Relaxed surfaces of Cr5O12 (Ia-3d)

Miller indices refer to the conventional cell with roughly a = 11.8 Å. A slab's termination, or an adsorbate's site, needn't be the most stable one. Unless it was free, the lattice is the bulk crystal's, which may come from another functional.

A (100) slab (40 Cr and 96 O atoms), relaxed in r2SCAN+U with the first 100 atoms held:
136
Lattice="12.1103 0 0 0 12.1103 0 0 0 28.8194" pbc="T T F"
O 11.594 0.532 8.912
O 5.539 5.523 8.912
O 0.516 6.587 8.912
O 6.571 11.578 8.912
O 3.544 1.215 9.595
O 1.215 2.495 9.61
O 7.27 3.56 9.61
O 9.599 4.841 9.595
O 8.566 7.27 9.595
O 10.896 8.55 9.61
O 4.841 9.615 9.61
O 2.511 10.896 9.595
Cr 0 1.514 10.127
Cr 3.028 3.028 10.127
Cr 9.083 3.028 10.127
Cr 6.055 4.541 10.127
Cr 0 7.569 10.127
Cr 3.028 9.083 10.127
Cr 9.083 9.083 10.127
Cr 6.055 10.597 10.127
O 10.896 2.495 10.643
O 4.841 3.56 10.643
O 1.215 8.55 10.643
O 7.27 9.615 10.643
O 8.566 1.215 10.659
O 2.511 4.841 10.659
O 3.544 7.27 10.659
O 9.599 10.896 10.659
O 0.516 0.532 11.341
O 6.571 5.523 11.341
O 11.594 6.587 11.341
O 5.539 11.578 11.341
Cr 9.083 0 11.641
Cr 3.028 6.055 11.641
O 2.495 2.511 11.94
O 8.55 3.544 11.94
O 9.615 8.566 11.94
O 3.56 9.599 11.94
O 10.297 0.516 12.622
O 6.587 1.813 12.638
O 0.532 4.242 12.638
O 4.242 5.539 12.622
O 1.813 6.571 12.622
O 5.523 7.868 12.638
O 11.578 10.297 12.638
O 7.868 11.594 12.622
Cr 0 0 13.154
Cr 6.055 0 13.154
Cr 1.514 3.028 13.154
Cr 7.569 3.028 13.154
Cr 0 6.055 13.154
Cr 6.055 6.055 13.154
Cr 4.541 9.083 13.154
Cr 10.597 9.083 13.154
O 4.242 0.516 13.687
O 0.532 1.813 13.671
O 6.587 4.242 13.671
O 10.297 5.539 13.687
O 7.868 6.571 13.687
O 11.578 7.868 13.671
O 5.523 10.297 13.671
O 1.813 11.594 13.687
O 8.55 2.511 14.369
O 2.495 3.544 14.369
O 3.56 8.566 14.369
O 9.615 9.599 14.369
Cr 3.028 0 14.668
Cr 9.083 6.055 14.668
O 6.571 0.532 14.967
O 0.516 5.523 14.967
O 5.539 6.587 14.967
O 11.594 11.578 14.967
O 2.511 1.215 15.65
O 8.566 4.841 15.65
O 9.599 7.27 15.65
O 3.544 10.896 15.65
O 4.841 2.495 15.666
O 10.896 3.56 15.666
O 7.27 8.55 15.666
O 1.215 9.615 15.666
Cr 6.055 1.514 16.182
Cr 3.028 3.028 16.182
Cr 9.083 3.028 16.182
Cr 0 4.541 16.182
Cr 6.055 7.569 16.182
Cr 3.028 9.083 16.182
Cr 9.083 9.083 16.182
Cr 0 10.597 16.182
O 9.599 1.215 16.714
O 7.27 2.495 16.698
O 1.215 3.56 16.698
O 3.544 4.841 16.714
O 2.511 7.27 16.714
O 4.841 8.55 16.698
O 10.896 9.615 16.698
O 8.566 10.896 16.714
O 5.539 0.532 17.396
O 11.594 5.523 17.396
O 6.571 6.587 17.396
O 0.516 11.578 17.396
O 9.618 3.281 5.74
O 2.489 9.336 5.736
O 11.446 1.509 6.442
O 0.659 7.564 6.44
Cr 10.582 2.914 6.909
Cr 1.524 8.969 6.905
O 11.645 4.219 7.172
O 0.46 10.275 7.164
Cr 0.136 0.038 7.257
Cr 11.974 6.092 7.257
O 1.861 0.511 7.485
O 10.25 6.569 7.488
O 7.871 5.539 7.715
O 4.24 11.594 7.717
O 9.699 2.604 8.263
O 2.407 8.664 8.259
Cr 9.054 6.034 8.595
Cr 3.055 12.089 8.595
Cr 3 6.034 17.714
Cr 9.111 12.089 17.714
O 3.649 2.608 18.048
O 8.468 8.659 18.047
O 1.816 5.539 18.592
O 10.295 11.593 18.593
O 7.916 0.512 18.821
O 4.195 6.567 18.822
Cr 6.192 0.035 19.051
O 5.593 4.219 19.146
Cr 5.919 6.092 19.052
O 6.521 10.272 19.139
Cr 4.53 2.912 19.403
Cr 7.584 8.967 19.4
O 5.394 1.507 19.868
O 6.721 7.562 19.867
O 3.564 3.277 20.572
O 8.548 9.334 20.57

A (100) slab with H2O added as an adsorbate (40 Cr, 2 H and 97 O atoms), relaxed in r2SCAN+U with the first 38 atoms held:
139
Lattice="12.1103 0 0 0 12.1103 0 0 0 28.8194" pbc="T T F"
O 9.618 3.281 5.746
O 2.489 9.336 5.742
O 11.446 1.509 6.448
O 0.659 7.564 6.446
Cr 10.582 2.914 6.915
Cr 1.524 8.969 6.911
O 11.645 4.219 7.177
O 0.46 10.275 7.17
Cr 0.136 0.038 7.262
Cr 11.974 6.092 7.263
O 1.861 0.511 7.49
O 10.25 6.569 7.494
O 7.871 5.539 7.721
O 4.24 11.594 7.722
O 9.699 2.604 8.268
O 2.407 8.664 8.265
Cr 9.054 6.034 8.6
Cr 3.055 12.089 8.6
O 11.594 0.532 8.918
O 5.539 5.523 8.918
O 0.516 6.587 8.918
O 6.571 11.578 8.918
O 3.544 1.215 9.6
O 1.215 2.495 9.616
O 7.27 3.56 9.616
O 9.599 4.841 9.6
O 8.566 7.27 9.6
O 10.896 8.55 9.616
O 4.841 9.615 9.616
O 2.511 10.896 9.6
Cr 0 1.514 10.132
Cr 3.028 3.028 10.132
Cr 9.083 3.028 10.132
Cr 6.055 4.541 10.132
Cr 0 7.569 10.132
Cr 3.028 9.083 10.132
Cr 9.083 9.083 10.132
Cr 6.055 10.597 10.132
O 4.797 3.523 10.563
O 2.519 4.847 10.57
O 7.314 9.577 10.556
O 9.596 10.903 10.567
O 8.583 1.212 10.657
O 10.902 2.483 10.652
O 3.521 7.274 10.659
O 1.204 8.541 10.659
O 11.604 6.59 11.344
O 0.498 0.543 11.352
O 6.591 5.532 11.354
O 5.532 11.58 11.368
Cr 3.025 6.037 11.611
Cr 9.085 12.091 11.61
O 2.519 2.555 11.903
O 8.564 3.537 11.935
O 9.591 8.618 11.896
O 3.562 9.621 11.92
O 5.552 7.881 12.543
O 10.293 0.469 12.615
O 6.57 1.816 12.592
O 4.247 5.532 12.582
O 1.813 6.525 12.611
O 7.868 11.576 12.585
O 0.517 4.24 12.664
O 11.599 10.298 12.661
Cr 1.522 3.037 13.146
Cr 7.551 3.022 13.121
Cr 6.079 6.058 13.092
Cr 4.576 9.073 13.087
Cr 10.591 9.095 13.137
Cr 6.055 12.105 13.116
Cr 12.103 6.045 13.189
Cr 12.104 12.103 13.217
O 6.581 4.245 13.649
O 7.869 6.61 13.644
O 11.547 7.865 13.641
O 1.825 11.627 13.65
O 4.254 0.5 13.707
O 0.557 1.817 13.659
O 10.286 5.556 13.657
O 5.534 10.278 13.656
O 8.517 2.47 14.336
O 3.578 8.447 14.265
O 2.49 3.542 14.369
O 9.626 9.596 14.362
Cr 9.069 6.08 14.634
Cr 3.02 12.108 14.668
O 6.57 0.588 14.927
O 5.559 6.654 14.902
O 0.441 5.538 15.027
O 11.716 11.559 15.049
O 1.213 9.374 15.42
O 4.825 2.528 15.647
O 10.849 3.474 15.583
O 8.524 4.846 15.573
O 3.478 10.826 15.609
O 2.557 1.206 15.677
O 9.556 7.267 15.655
O 7.264 8.604 15.667
Cr 2.998 8.98 15.939
Cr 6.032 1.547 16.135
Cr 9.034 3.043 16.103
Cr 6.05 7.619 16.125
Cr 0.105 10.395 16.149
Cr 2.988 3.078 16.214
Cr 12.048 4.446 16.179
Cr 9.131 9.126 16.204
O 3.441 4.948 16.637
O 4.802 8.56 16.631
O 8.66 10.969 16.607
O 7.233 2.513 16.681
O 1.187 3.469 16.706
O 10.929 9.477 16.709
O 9.672 1.379 16.805
O 2.386 7.465 16.892
O 5.513 0.488 17.334
O 6.58 6.572 17.327
O 11.42 5.225 17.42
O 0.843 11.068 17.359
Cr 9.201 0.028 17.651
Cr 2.927 6.103 17.709
O 3.643 2.688 18.046
O 9.3 3.819 17.976
H 10.074 4.443 17.952
O 8.497 8.727 18.041
O 10.418 11.627 18.479
H 9.522 3.126 18.61
O 1.762 5.559 18.585
O 7.986 0.471 18.775
O 4.171 6.541 18.793
Cr 6.229 0.061 18.97
Cr 5.923 6.122 18.977
O 5.642 4.249 19.092
O 6.501 10.296 19.076
Cr 4.58 2.958 19.376
Cr 7.569 9.011 19.372
O 5.458 1.552 19.789
O 6.71 7.597 19.802
O 3.661 3.317 20.586
O 8.495 9.388 20.572

A (100) slab with NH3 added as an adsorbate (40 Cr, 3 H, 1 N and 96 O atoms), relaxed in r2SCAN+U with the first 38 atoms held:
140
Lattice="12.1103 0 0 0 12.1103 0 0 0 28.8194" pbc="T T F"
O 9.618 3.281 5.746
O 2.489 9.336 5.742
O 11.446 1.509 6.448
O 0.659 7.564 6.446
Cr 10.582 2.914 6.915
Cr 1.524 8.969 6.911
O 11.645 4.219 7.177
O 0.46 10.275 7.17
Cr 0.136 0.038 7.262
Cr 11.974 6.092 7.263
O 1.861 0.511 7.49
O 10.25 6.569 7.494
O 7.871 5.539 7.721
O 4.24 11.594 7.722
O 9.699 2.604 8.268
O 2.407 8.664 8.265
Cr 9.054 6.034 8.6
Cr 3.055 12.089 8.6
O 11.594 0.532 8.918
O 5.539 5.523 8.918
O 0.516 6.587 8.918
O 6.571 11.578 8.918
O 3.544 1.215 9.6
O 1.215 2.495 9.616
O 7.27 3.56 9.616
O 9.599 4.841 9.6
O 8.566 7.27 9.6
O 10.896 8.55 9.616
O 4.841 9.615 9.616
O 2.511 10.896 9.6
Cr 0 1.514 10.132
Cr 3.028 3.028 10.132
Cr 9.083 3.028 10.132
Cr 6.055 4.541 10.132
Cr 0 7.569 10.132
Cr 3.028 9.083 10.132
Cr 9.083 9.083 10.132
Cr 6.055 10.597 10.132
O 4.797 3.523 10.562
O 2.52 4.847 10.569
O 7.313 9.577 10.557
O 9.596 10.903 10.567
O 8.583 1.212 10.655
O 10.902 2.483 10.651
O 3.523 7.274 10.66
O 1.205 8.54 10.66
O 11.601 6.591 11.343
O 0.497 0.542 11.353
O 6.588 5.531 11.358
O 5.528 11.58 11.367
Cr 3.026 6.037 11.611
Cr 9.084 12.091 11.609
O 2.521 2.555 11.905
O 8.561 3.539 11.928
O 9.588 8.618 11.897
O 3.564 9.617 11.923
O 10.291 0.469 12.616
O 6.563 1.813 12.586
O 4.245 5.53 12.586
O 1.811 6.525 12.607
O 5.553 7.877 12.554
O 7.866 11.575 12.583
O 0.516 4.238 12.656
O 11.594 10.298 12.666
Cr 1.521 3.038 13.145
Cr 7.548 3.019 13.115
Cr 6.078 6.05 13.097
Cr 4.577 9.071 13.092
Cr 10.586 9.094 13.14
Cr 6.053 12.105 13.113
Cr 12.102 6.041 13.189
Cr 12.101 12.105 13.217
O 11.541 7.864 13.642
O 4.25 0.5 13.708
O 0.556 1.818 13.658
O 6.579 4.243 13.653
O 10.284 5.552 13.666
O 7.868 6.606 13.652
O 5.534 10.277 13.658
O 1.822 11.629 13.656
O 8.513 2.469 14.321
O 3.578 8.446 14.272
O 2.486 3.546 14.371
O 9.619 9.592 14.367
Cr 9.067 6.075 14.642
Cr 3.018 0.001 14.672
O 6.566 0.583 14.925
O 5.564 6.643 14.92
O 0.451 5.539 15.01
O 11.711 11.562 15.053
O 1.21 9.38 15.419
O 4.823 2.53 15.64
O 10.846 3.477 15.607
O 8.516 4.842 15.583
O 3.477 10.828 15.615
O 2.558 1.211 15.68
O 9.551 7.263 15.667
O 7.257 8.596 15.683
Cr 2.992 8.984 15.941
Cr 6.025 1.546 16.128
Cr 9.05 3.038 16.116
Cr 6.046 7.611 16.142
Cr 2.982 3.089 16.213
Cr 12.056 4.46 16.182
Cr 9.13 9.125 16.208
Cr 0.101 10.397 16.15
O 3.432 4.965 16.646
O 4.796 8.551 16.64
O 8.651 10.964 16.615
O 7.23 2.509 16.673
O 1.196 3.476 16.722
O 10.926 9.477 16.711
O 9.686 1.358 16.785
O 2.368 7.476 16.901
O 5.503 0.493 17.336
O 11.464 5.263 17.401
O 6.578 6.572 17.361
O 0.84 11.069 17.361
Cr 9.203 0.03 17.649
Cr 2.904 6.113 17.717
O 3.675 2.719 18.05
N 9.236 3.759 18.059
H 9.113 4.77 18.055
O 8.499 8.726 18.054
H 10.152 3.579 18.461
O 10.413 11.623 18.483
H 8.521 3.333 18.643
O 1.74 5.564 18.592
O 7.986 0.506 18.766
O 4.136 6.557 18.819
Cr 6.235 0.08 18.966
Cr 5.888 6.173 19.01
O 5.685 4.286 19.094
O 6.514 10.316 19.083
Cr 4.612 2.993 19.375
Cr 7.579 9.032 19.385
O 5.493 1.592 19.786
O 6.709 7.626 19.831
O 3.694 3.356 20.585
O 8.513 9.413 20.577

A (100) slab with NH3 added as an adsorbate (40 Cr, 3 H, 1 N and 96 O atoms), relaxed in r2SCAN+U with the first 38 atoms held:
140
Lattice="12.1103 0 0 0 12.1103 0 0 0 28.8194" pbc="T T F"
O 9.618 3.281 5.746
O 2.489 9.336 5.742
O 11.446 1.509 6.448
O 0.659 7.564 6.446
Cr 10.582 2.914 6.915
Cr 1.524 8.969 6.911
O 11.645 4.219 7.177
O 0.46 10.275 7.17
Cr 0.136 0.038 7.262
Cr 11.974 6.092 7.263
O 1.861 0.511 7.49
O 10.25 6.569 7.494
O 7.871 5.539 7.721
O 4.24 11.594 7.722
O 9.699 2.604 8.268
O 2.407 8.664 8.265
Cr 9.054 6.034 8.6
Cr 3.055 12.089 8.6
O 11.594 0.532 8.918
O 5.539 5.523 8.918
O 0.516 6.587 8.918
O 6.571 11.578 8.918
O 3.544 1.215 9.6
O 1.215 2.495 9.616
O 7.27 3.56 9.616
O 9.599 4.841 9.6
O 8.566 7.27 9.6
O 10.896 8.55 9.616
O 4.841 9.615 9.616
O 2.511 10.896 9.6
Cr 0 1.514 10.132
Cr 3.028 3.028 10.132
Cr 9.083 3.028 10.132
Cr 6.055 4.541 10.132
Cr 0 7.569 10.132
Cr 3.028 9.083 10.132
Cr 9.083 9.083 10.132
Cr 6.055 10.597 10.132
O 4.798 3.523 10.561
O 2.52 4.847 10.578
O 7.314 9.578 10.559
O 9.598 10.904 10.566
O 8.591 1.216 10.663
O 10.902 2.484 10.654
O 3.517 7.275 10.669
O 1.205 8.543 10.658
O 11.613 6.594 11.348
O 0.496 0.54 11.351
O 6.587 5.525 11.364
O 5.522 11.58 11.364
Cr 3.024 6.037 11.621
Cr 9.091 12.09 11.611
O 2.531 2.552 11.902
O 8.541 3.56 11.918
O 9.587 8.623 11.902
O 3.575 9.623 11.916
O 6.547 1.823 12.542
O 5.57 7.88 12.54
O 10.298 0.459 12.622
O 4.249 5.534 12.591
O 1.814 6.517 12.626
O 7.867 11.581 12.58
O 0.521 4.23 12.664
O 11.604 10.289 12.677
Cr 1.531 3.031 13.145
Cr 7.526 3.018 13.087
Cr 6.078 6.056 13.104
Cr 4.591 9.073 13.079
Cr 10.589 9.087 13.149
Cr 6.052 12.107 13.107
Cr 12.104 6.028 13.212
Cr 0.001 12.096 13.221
O 4.257 0.495 13.711
O 0.574 1.804 13.654
O 6.569 4.226 13.654
O 10.284 5.543 13.654
O 7.863 6.556 13.703
O 11.539 7.853 13.651
O 5.544 10.279 13.655
O 1.833 11.62 13.655
O 3.586 8.444 14.25
O 8.525 2.408 14.269
O 2.493 3.538 14.371
O 9.632 9.59 14.379
Cr 9.09 6.039 14.671
Cr 3.027 12.101 14.674
O 6.582 0.619 14.891
O 5.551 6.675 14.904
O 0.401 5.497 15.044
O 11.731 11.566 15.066
O 1.204 9.373 15.404
O 10.891 3.321 15.46
O 8.619 4.769 15.619
O 3.476 10.817 15.623
O 2.573 1.198 15.685
O 4.846 2.571 15.653
O 9.563 7.246 15.669
O 7.271 8.613 15.699
Cr 2.988 8.967 15.915
Cr 9.098 2.912 15.957
Cr 6.056 1.575 16.113
Cr 6.041 7.637 16.131
Cr 2.986 3.075 16.22
Cr 12.011 4.346 16.159
Cr 9.148 9.123 16.23
Cr 0.121 10.4 16.159
O 7.289 2.515 16.648
O 3.423 4.949 16.649
O 4.789 8.581 16.637
O 8.68 10.961 16.647
O 1.19 3.43 16.72
O 10.95 9.49 16.728
O 9.682 1.404 16.902
O 2.377 7.476 16.892
O 5.504 0.504 17.27
O 6.556 6.583 17.327
O 11.299 5.045 17.37
O 0.892 11.055 17.369
Cr 9.147 0.03 17.725
Cr 2.899 6.104 17.711
O 3.622 2.657 18.051
O 8.58 8.65 18.055
O 1.716 5.57 18.569
O 10.32 11.626 18.615
H 3.457 11.714 18.556
O 7.859 0.421 18.732
O 4.142 6.541 18.805
Cr 6.045 12.049 18.948
O 5.65 4.249 19.024
Cr 5.902 6.114 18.973
O 6.56 10.185 19.027
H 4.064 10.33 19.21
N 4.079 11.345 19.275
Cr 4.6 2.955 19.353
Cr 7.63 8.939 19.372
O 5.497 1.578 19.743
O 6.752 7.531 19.819
H 3.678 11.606 20.17
O 3.715 3.324 20.589
O 8.526 9.34 20.586

A (100) slab with NH3 added as an adsorbate (40 Cr, 3 H, 1 N and 96 O atoms), relaxed in r2SCAN+U with the first 38 atoms held:
140
Lattice="12.1103 0 0 0 12.1103 0 0 0 28.8194" pbc="T T F"
O 9.618 3.281 5.746
O 2.489 9.336 5.742
O 11.446 1.509 6.448
O 0.659 7.564 6.446
Cr 10.582 2.914 6.915
Cr 1.524 8.969 6.911
O 11.645 4.219 7.177
O 0.46 10.275 7.17
Cr 0.136 0.038 7.262
Cr 11.974 6.092 7.263
O 1.861 0.511 7.49
O 10.25 6.569 7.494
O 7.871 5.539 7.721
O 4.24 11.594 7.722
O 9.699 2.604 8.268
O 2.407 8.664 8.265
Cr 9.054 6.034 8.6
Cr 3.055 12.089 8.6
O 11.594 0.532 8.918
O 5.539 5.523 8.918
O 0.516 6.587 8.918
O 6.571 11.578 8.918
O 3.544 1.215 9.6
O 1.215 2.495 9.616
O 7.27 3.56 9.616
O 9.599 4.841 9.6
O 8.566 7.27 9.6
O 10.896 8.55 9.616
O 4.841 9.615 9.616
O 2.511 10.896 9.6
Cr 0 1.514 10.132
Cr 3.028 3.028 10.132
Cr 9.083 3.028 10.132
Cr 6.055 4.541 10.132
Cr 0 7.569 10.132
Cr 3.028 9.083 10.132
Cr 9.083 9.083 10.132
Cr 6.055 10.597 10.132
O 4.797 3.523 10.563
O 2.522 4.847 10.571
O 7.314 9.577 10.557
O 9.597 10.904 10.566
O 8.585 1.213 10.659
O 10.902 2.483 10.651
O 3.524 7.274 10.659
O 1.205 8.54 10.66
O 11.601 6.59 11.342
O 0.497 0.544 11.354
O 6.588 5.533 11.356
O 5.529 11.58 11.367
Cr 3.028 6.038 11.611
Cr 9.086 12.09 11.61
O 2.519 2.553 11.905
O 8.563 3.546 11.925
O 9.59 8.621 11.897
O 3.564 9.616 11.924
O 10.293 0.465 12.618
O 6.57 1.814 12.588
O 4.247 5.535 12.588
O 1.813 6.526 12.606
O 5.557 7.88 12.551
O 7.868 11.573 12.583
O 0.519 4.238 12.656
O 11.603 10.297 12.665
Cr 1.522 3.037 13.146
Cr 7.552 3.025 13.112
Cr 6.082 6.054 13.097
Cr 4.579 9.072 13.091
Cr 10.592 9.095 13.138
Cr 6.058 12.106 13.112
Cr 12.105 6.04 13.188
Cr 12.105 12.105 13.219
O 7.875 6.605 13.648
O 11.543 7.861 13.638
O 4.258 0.502 13.713
O 0.553 1.82 13.662
O 6.581 4.245 13.652
O 10.289 5.544 13.669
O 5.535 10.278 13.657
O 1.828 11.639 13.655
O 8.523 2.481 14.317
O 3.585 8.443 14.273
O 2.488 3.547 14.371
O 9.629 9.594 14.366
Cr 9.072 6.072 14.642
Cr 3.023 0.006 14.674
O 6.579 0.581 14.923
O 5.576 6.65 14.919
O 0.461 5.539 15.009
O 11.724 11.554 15.054
O 1.217 9.366 15.403
O 4.83 2.527 15.624
O 10.853 3.496 15.631
O 8.518 4.849 15.592
O 3.477 10.83 15.613
O 2.567 1.217 15.685
O 9.564 7.263 15.658
O 7.271 8.605 15.678
Cr 2.999 8.985 15.941
Cr 6.031 1.547 16.121
Cr 9.05 3.044 16.112
Cr 6.058 7.622 16.137
Cr 0.117 10.385 16.145
Cr 2.996 3.099 16.212
Cr 12.07 4.474 16.194
Cr 9.144 9.119 16.206
O 3.444 4.978 16.634
O 4.807 8.561 16.635
O 8.664 10.952 16.615
O 9.68 1.348 16.737
O 7.231 2.515 16.664
O 1.211 3.49 16.729
O 10.942 9.468 16.71
O 2.382 7.488 16.922
O 5.512 0.498 17.334
O 11.485 5.296 17.409
O 6.593 6.59 17.358
O 0.87 11.046 17.354
Cr 9.222 0.03 17.628
Cr 2.924 6.116 17.72
O 3.721 2.747 18.043
N 9.224 3.752 18.056
H 9.778 4.609 18.078
O 8.522 8.716 18.051
H 8.288 3.922 18.414
O 10.448 11.645 18.454
O 1.766 5.558 18.595
H 9.674 3.076 18.664
O 8.019 0.51 18.756
O 4.161 6.545 18.823
Cr 6.265 0.094 18.956
Cr 5.919 6.194 19.012
O 5.764 4.3 19.056
O 6.543 10.33 19.054
Cr 4.673 3.023 19.358
Cr 7.603 9.048 19.376
O 5.537 1.616 19.775
O 6.725 7.652 19.839
O 3.769 3.415 20.569
O 8.536 9.442 20.564

A (100) slab with NH3 added as an adsorbate (40 Cr, 3 H, 1 N and 96 O atoms), relaxed in r2SCAN+U with the first 38 atoms held:
140
Lattice="12.1103 0 0 0 12.1103 0 0 0 28.8194" pbc="T T F"
O 9.618 3.281 5.746
O 2.489 9.336 5.742
O 11.446 1.509 6.448
O 0.659 7.564 6.446
Cr 10.582 2.914 6.915
Cr 1.524 8.969 6.911
O 11.645 4.219 7.177
O 0.46 10.275 7.17
Cr 0.136 0.038 7.262
Cr 11.974 6.092 7.263
O 1.861 0.511 7.49
O 10.25 6.569 7.494
O 7.871 5.539 7.721
O 4.24 11.594 7.722
O 9.699 2.604 8.268
O 2.407 8.664 8.265
Cr 9.054 6.034 8.6
Cr 3.055 12.089 8.6
O 11.594 0.532 8.918
O 5.539 5.523 8.918
O 0.516 6.587 8.918
O 6.571 11.578 8.918
O 3.544 1.215 9.6
O 1.215 2.495 9.616
O 7.27 3.56 9.616
O 9.599 4.841 9.6
O 8.566 7.27 9.6
O 10.896 8.55 9.616
O 4.841 9.615 9.616
O 2.511 10.896 9.6
Cr 0 1.514 10.132
Cr 3.028 3.028 10.132
Cr 9.083 3.028 10.132
Cr 6.055 4.541 10.132
Cr 0 7.569 10.132
Cr 3.028 9.083 10.132
Cr 9.083 9.083 10.132
Cr 6.055 10.597 10.132
O 4.798 3.523 10.561
O 2.519 4.847 10.577
O 7.314 9.578 10.559
O 9.596 10.904 10.568
O 8.588 1.216 10.661
O 10.902 2.484 10.653
O 3.516 7.276 10.671
O 1.205 8.543 10.658
O 11.612 6.595 11.349
O 0.496 0.54 11.351
O 6.585 5.526 11.364
O 5.522 11.58 11.364
Cr 3.021 6.037 11.621
Cr 9.087 12.091 11.611
O 2.527 2.555 11.903
O 8.541 3.559 11.919
O 9.588 8.621 11.901
O 3.572 9.627 11.914
O 6.545 1.826 12.54
O 5.564 7.882 12.543
O 10.294 0.463 12.62
O 4.246 5.533 12.591
O 1.811 6.516 12.626
O 7.863 11.585 12.582
O 0.513 4.232 12.662
O 11.6 10.292 12.677
Cr 6.047 0 13.105
Cr 1.525 3.035 13.144
Cr 7.524 3.019 13.087
Cr 6.073 6.057 13.104
Cr 4.585 9.077 13.079
Cr 10.588 9.089 13.148
Cr 12.1 6.031 13.213
Cr 12.106 12.1 13.221
O 4.25 0.497 13.707
O 0.569 1.807 13.652
O 6.568 4.228 13.652
O 10.279 5.553 13.656
O 7.857 6.561 13.704
O 11.54 7.857 13.653
O 5.538 10.283 13.655
O 1.825 11.622 13.661
O 3.576 8.451 14.248
O 8.52 2.41 14.271
O 2.484 3.543 14.37
O 9.626 9.59 14.375
Cr 9.083 6.047 14.673
Cr 3.023 12.106 14.674
O 6.571 0.629 14.889
O 5.542 6.671 14.905
O 0.394 5.497 15.045
O 11.718 11.575 15.064
O 1.195 9.387 15.411
O 10.884 3.32 15.455
O 4.839 2.587 15.645
O 8.615 4.775 15.619
O 3.473 10.823 15.626
O 2.571 1.204 15.685
O 9.55 7.254 15.674
O 7.258 8.616 15.687
Cr 2.98 8.973 15.914
Cr 9.091 2.919 15.959
Cr 6.046 1.589 16.107
Cr 6.032 7.639 16.127
Cr 2.978 3.082 16.219
Cr 12.002 4.345 16.158
Cr 9.133 9.134 16.227
Cr 0.106 10.411 16.162
O 7.279 2.526 16.645
O 3.409 4.957 16.646
O 4.779 8.581 16.632
O 8.667 10.977 16.632
O 1.181 3.431 16.722
O 10.935 9.499 16.728
O 9.667 1.415 16.915
O 2.362 7.484 16.888
O 5.488 0.523 17.264
O 6.549 6.594 17.33
O 11.285 5.041 17.367
O 0.869 11.072 17.373
Cr 9.127 0.035 17.724
Cr 2.884 6.112 17.708
O 3.619 2.668 18.05
O 8.542 8.684 18.051
H 3.429 11.782 18.526
O 1.699 5.579 18.564
O 10.296 11.624 18.615
O 7.835 0.414 18.73
O 4.124 6.551 18.802
Cr 6.012 12.068 18.945
O 5.639 4.272 19.024
Cr 5.887 6.136 18.977
O 6.496 10.2 19.023
H 3.971 10.401 19.231
N 4.026 11.414 19.265
Cr 4.594 2.975 19.351
Cr 7.589 8.971 19.368
O 5.499 1.605 19.742
O 6.735 7.553 19.823
H 3.624 11.719 20.146
O 3.704 3.34 20.586
O 8.481 9.392 20.578

A (100) slab (40 Cr and 96 O atoms), relaxed in r2SCAN+U with the first 38 atoms held:
136
Lattice="12.1103 0 0 0 12.1103 0 0 0 28.8194" pbc="T T F"
O 9.618 3.281 5.746
O 2.489 9.336 5.742
O 11.446 1.509 6.448
O 0.659 7.564 6.446
Cr 10.582 2.914 6.915
Cr 1.524 8.969 6.911
O 11.645 4.219 7.177
O 0.46 10.275 7.17
Cr 0.136 0.038 7.262
Cr 11.974 6.092 7.263
O 1.861 0.511 7.49
O 10.25 6.569 7.494
O 7.871 5.539 7.721
O 4.24 11.594 7.722
O 9.699 2.604 8.268
O 2.407 8.664 8.265
Cr 9.054 6.034 8.6
Cr 3.055 12.089 8.6
O 11.594 0.532 8.918
O 5.539 5.523 8.918
O 0.516 6.587 8.918
O 6.571 11.578 8.918
O 3.544 1.215 9.6
O 1.215 2.495 9.616
O 7.27 3.56 9.616
O 9.599 4.841 9.6
O 8.566 7.27 9.6
O 10.896 8.55 9.616
O 4.841 9.615 9.616
O 2.511 10.896 9.6
Cr 0 1.514 10.132
Cr 3.028 3.028 10.132
Cr 9.083 3.028 10.132
Cr 6.055 4.541 10.132
Cr 0 7.569 10.132
Cr 3.028 9.083 10.132
Cr 9.083 9.083 10.132
Cr 6.055 10.597 10.132
O 4.798 3.522 10.56
O 2.519 4.848 10.577
O 7.313 9.577 10.557
O 9.594 10.904 10.569
O 8.586 1.217 10.662
O 10.901 2.484 10.654
O 3.52 7.274 10.666
O 1.205 8.542 10.657
O 0.499 0.54 11.349
O 11.614 6.595 11.35
O 6.583 5.525 11.365
O 5.525 11.58 11.365
Cr 3.024 6.038 11.619
Cr 9.087 12.092 11.612
O 2.529 2.556 11.902
O 8.537 3.561 11.918
O 9.587 8.617 11.9
O 3.57 9.618 11.92
O 6.544 1.823 12.547
O 10.296 0.464 12.617
O 4.246 5.532 12.591
O 1.816 6.524 12.623
O 5.563 7.878 12.551
O 7.865 11.585 12.586
O 0.521 4.238 12.67
O 11.595 10.293 12.67
Cr 1.531 3.035 13.146
Cr 7.523 3.017 13.086
Cr 6.072 6.056 13.106
Cr 4.584 9.074 13.088
Cr 10.586 9.091 13.146
Cr 6.045 12.106 13.11
Cr -0.001 6.039 13.212
Cr 0 12.098 13.217
O 0.573 1.807 13.65
O 4.254 0.509 13.695
O 6.57 4.226 13.656
O 10.285 5.566 13.656
O 7.86 6.564 13.699
O 11.541 7.863 13.652
O 5.539 10.282 13.655
O 1.828 11.623 13.654
O 8.525 2.399 14.263
O 3.584 8.453 14.264
O 2.494 3.536 14.372
O 9.621 9.591 14.372
Cr 3.028 0.001 14.665
Cr 9.086 6.056 14.669
O 6.563 0.606 14.911
O 5.55 6.657 14.912
O 0.408 5.515 15.047
O 11.711 11.568 15.05
O 10.899 3.339 15.409
O 1.214 9.388 15.408
O 8.616 4.777 15.608
O 3.493 10.83 15.604
O 2.573 1.205 15.678
O 4.854 2.557 15.681
O 9.546 7.258 15.68
O 7.262 8.607 15.686
Cr 9.118 2.937 15.931
Cr 2.996 8.989 15.936
Cr 6.071 1.573 16.135
Cr 12.009 4.352 16.144
Cr 6.042 7.624 16.136
Cr 0.107 10.401 16.146
Cr 2.981 3.078 16.224
Cr 9.132 9.137 16.223
O 7.316 2.515 16.638
O 3.409 4.952 16.635
O 4.796 8.567 16.637
O 8.707 11.007 16.636
O 1.179 3.429 16.713
O 10.936 9.479 16.713
O 9.737 1.43 16.871
O 2.371 7.479 16.874
O 5.561 0.525 17.343
O 11.267 5.028 17.349
O 6.554 6.575 17.343
O 0.851 11.073 17.353
Cr 9.239 0.056 17.695
Cr 2.877 6.108 17.696
O 3.636 2.694 18.055
O 8.49 8.742 18.051
O 1.682 5.577 18.536
O 10.437 11.64 18.535
O 8.005 0.477 18.801
O 4.11 6.529 18.802
Cr 6.246 0.097 18.991
Cr 5.873 6.151 18.993
O 5.632 4.272 19.074
O 6.495 10.328 19.063
Cr 4.576 2.982 19.38
Cr 7.548 9.037 19.373
O 5.458 1.58 19.803
O 6.659 7.64 19.798
O 3.659 3.353 20.586
O 8.465 9.409 20.58
